Relaxed structures: Y(0001) on YF3(010) (β-YF3 structure)

The metal film is strained to fit the substrate, and the learned potential PET-MAD placed it. DFT then relaxed the substrate's upper half and the film's two nearest planes, with the rest of the film rigid.

The strained film alone (40 Y atoms), relaxed in r2SCAN+rVV10:
40
Lattice="0 6.3644 0 -17.3874 0 0 0 0 34.6899" pbc="T T F"
Y -12.803 2.397 20.534
Y -5.842 2.402 20.549
Y -11.056 5.579 20.534
Y -0.629 5.585 20.547
Y -16.276 2.394 20.564
Y -9.32 2.394 20.584
Y -2.369 2.403 20.555
Y -14.539 5.576 20.586
Y -7.582 5.576 20.563
Y -4.102 5.586 20.557
Y -16.278 0.372 23.402
Y -12.796 0.379 23.387
Y -9.32 0.372 23.397
Y -5.84 0.376 23.387
Y -2.366 0.375 23.385
Y -14.539 3.554 23.398
Y -11.063 3.562 23.386
Y -7.582 3.555 23.403
Y -4.106 3.557 23.386
Y -0.632 3.558 23.386
Y -16.275 2.427 26.316
Y -12.798 2.427 26.316
Y -9.32 2.427 26.316
Y -5.843 2.427 26.316
Y -2.365 2.427 26.316
Y -14.537 5.609 26.316
Y -11.059 5.609 26.316
Y -7.582 5.609 26.316
Y -4.104 5.609 26.316
Y -0.627 5.609 26.316
Y -16.275 0.305 29.158
Y -12.798 0.305 29.158
Y -9.32 0.305 29.158
Y -5.843 0.305 29.158
Y -2.365 0.305 29.158
Y -14.537 3.487 29.158
Y -11.059 3.487 29.158
Y -7.582 3.487 29.158
Y -4.104 3.487 29.158
Y -0.627 3.487 29.158

The substrate's slab alone (96 F and 32 Y atoms), relaxed in r2SCAN+rVV10:
128
Lattice="0 6.3644 0 -17.3874 0 0 0 0 34.6899" pbc="T T F"
F -13.648 1.011 5.5
F -9.301 1.011 5.5
F -4.954 1.011 5.5
F -0.607 1.011 5.5
F -14.611 4.194 5.5
F -10.264 4.194 5.5
F -5.917 4.194 5.5
F -1.57 4.194 5.5
F -15.669 0.136 6.714
F -11.323 0.136 6.714
F -6.976 0.136 6.714
F -2.629 0.136 6.714
F -16.935 3.318 6.714
F -12.589 3.318 6.714
F -8.242 3.318 6.714
F -3.895 3.318 6.714
Y -14.867 2.38 6.757
Y -10.521 2.38 6.757
Y -6.174 2.38 6.757
Y -1.827 2.38 6.757
Y -13.39 5.563 6.757
Y -9.044 5.563 6.757
Y -4.697 5.563 6.757
Y -0.35 5.563 6.757
F -13.6 1.054 8.074
F -9.253 1.054 8.074
F -4.906 1.054 8.074
F -0.559 1.054 8.074
F -14.658 4.236 8.074
F -10.311 4.236 8.074
F -5.964 4.236 8.074
F -1.617 4.236 8.074
F -15.743 2.139 8.891
F -11.397 2.139 8.891
F -7.05 2.139 8.891
F -2.703 2.139 8.891
F -16.86 5.321 8.892
F -12.514 5.321 8.892
F -8.167 5.321 8.892
F -3.82 5.321 8.892
Y -17.106 0.831 10.19
Y -12.759 0.831 10.19
Y -8.412 0.831 10.19
Y -4.065 0.831 10.19
F -13.418 3.042 10.198
F -9.072 3.042 10.198
F -4.725 3.042 10.198
F -0.378 3.042 10.198
Y -15.497 4.013 10.191
Y -11.15 4.013 10.191
Y -6.803 4.013 10.191
Y -2.457 4.013 10.191
F -14.838 6.225 10.198
F -10.491 6.225 10.198
F -6.144 6.225 10.198
F -1.797 6.225 10.198
F -15.728 2.126 11.468
F -11.381 2.126 11.468
F -7.034 2.126 11.468
F -2.687 2.126 11.468
F -16.874 5.308 11.468
F -12.527 5.308 11.468
F -8.18 5.308 11.468
F -3.833 5.308 11.468
F -13.554 1.056 12.332
F -9.207 1.056 12.332
F -4.861 1.056 12.332
F -0.514 1.056 12.332
F -14.7 4.239 12.332
F -10.353 4.239 12.332
F -6.007 4.239 12.332
F -1.66 4.239 12.332
F -15.592 0.137 13.6
F -11.245 0.137 13.6
F -6.898 0.137 13.6
F -2.551 0.137 13.6
Y -14.933 2.349 13.607
Y -10.586 2.349 13.607
Y -6.239 2.349 13.607
Y -1.892 2.349 13.607
F -17.011 3.32 13.6
F -12.664 3.32 13.6
F -8.317 3.32 13.6
F -3.971 3.32 13.6
Y -13.324 5.531 13.607
Y -8.977 5.531 13.607
Y -4.63 5.531 13.607
Y -0.283 5.531 13.607
F -13.57 1.04 14.906
F -9.223 1.04 14.906
F -4.876 1.04 14.906
F -0.53 1.04 14.906
F -14.687 4.222 14.906
F -10.34 4.222 14.906
F -5.994 4.222 14.906
F -1.647 4.222 14.906
F -15.773 2.123 15.72
F -11.426 2.123 15.72
F -7.08 2.123 15.72
F -2.733 2.123 15.72
F -16.831 5.306 15.72
F -12.485 5.306 15.72
F -8.138 5.306 15.72
F -3.791 5.306 15.72
Y -17.04 0.795 17.037
Y -12.694 0.795 17.037
Y -8.347 0.795 17.037
Y -4 0.795 17.037
Y -15.565 3.978 17.036
Y -11.218 3.978 17.036
Y -6.871 3.978 17.036
Y -2.524 3.978 17.036
F -13.496 3.04 17.08
F -9.149 3.04 17.08
F -4.803 3.04 17.08
F -0.456 3.04 17.08
F -14.762 6.222 17.08
F -10.415 6.222 17.08
F -6.068 6.222 17.08
F -1.721 6.222 17.08
F -15.821 2.165 18.293
F -11.474 2.165 18.293
F -7.128 2.165 18.293
F -2.781 2.165 18.293
F -16.784 5.347 18.293
F -12.437 5.347 18.293
F -8.09 5.347 18.293
F -3.743 5.347 18.293

The strained film alone (40 Y atoms), relaxed in r2SCAN+rVV10:
40
Lattice="0 6.3644 0 -17.3874 0 0 0 0 34.6899" pbc="T T F"
Y -16.258 1.322 20.369
Y -12.78 1.322 20.369
Y -9.303 1.322 20.369
Y -5.825 1.322 20.369
Y -2.348 1.322 20.369
Y -14.519 4.504 20.369
Y -11.041 4.504 20.369
Y -7.564 4.504 20.369
Y -4.087 4.504 20.369
Y -0.609 4.504 20.369
Y -14.519 2.448 23.162
Y -11.041 2.448 23.162
Y -7.564 2.448 23.162
Y -4.086 2.448 23.162
Y -0.609 2.448 23.162
Y -16.257 5.63 23.162
Y -12.78 5.63 23.162
Y -9.303 5.63 23.162
Y -5.825 5.63 23.162
Y -2.348 5.63 23.162
Y -16.259 1.338 26.096
Y -12.781 1.338 26.096
Y -9.304 1.338 26.096
Y -5.826 1.338 26.096
Y -2.349 1.338 26.096
Y -14.52 4.521 26.096
Y -11.042 4.521 26.096
Y -7.565 4.521 26.096
Y -4.087 4.521 26.096
Y -0.61 4.521 26.096
Y -14.52 2.399 28.938
Y -11.042 2.399 28.938
Y -7.565 2.399 28.938
Y -4.087 2.399 28.938
Y -0.61 2.399 28.938
Y -16.259 5.581 28.938
Y -12.781 5.581 28.938
Y -9.304 5.581 28.938
Y -5.826 5.581 28.938
Y -2.349 5.581 28.938
